Relaxed surfaces of Hf9N10H2 (P-3m1)

Miller indices refer to the conventional cell with roughly a = 3.2 Å, c = 26.5 Å. A slab's termination, or an adsorbate's site, needn't be the most stable one. Unless it was free, the lattice is the bulk crystal's, which may come from another functional.

A (0001) slab (2 H, 9 Hf and 10 N atoms), relaxed in r2SCAN:
21
Lattice="3.1949 0 0 -1.5975 2.7669 0 0 0 40.512" pbc="T T F"
H 1.597 0.922 7.504
N 1.597 0.922 8.518
Hf 0 0 9.637
N 0 1.845 10.886
Hf 1.597 0.922 12.275
N 0 1.845 13.695
Hf 0 0 14.941
N 1.597 0.922 16.189
Hf 0 1.845 17.596
N 1.597 0.922 19.005
Hf 0 0 20.256
N 0 1.845 21.507
Hf 1.597 0.922 22.916
N 0 1.845 24.323
Hf 0 0 25.571
N 1.597 0.922 26.817
Hf 0 1.845 28.237
N 1.597 0.922 29.626
Hf 0 0 30.875
N 0 1.845 31.994
H 0 1.845 33.008
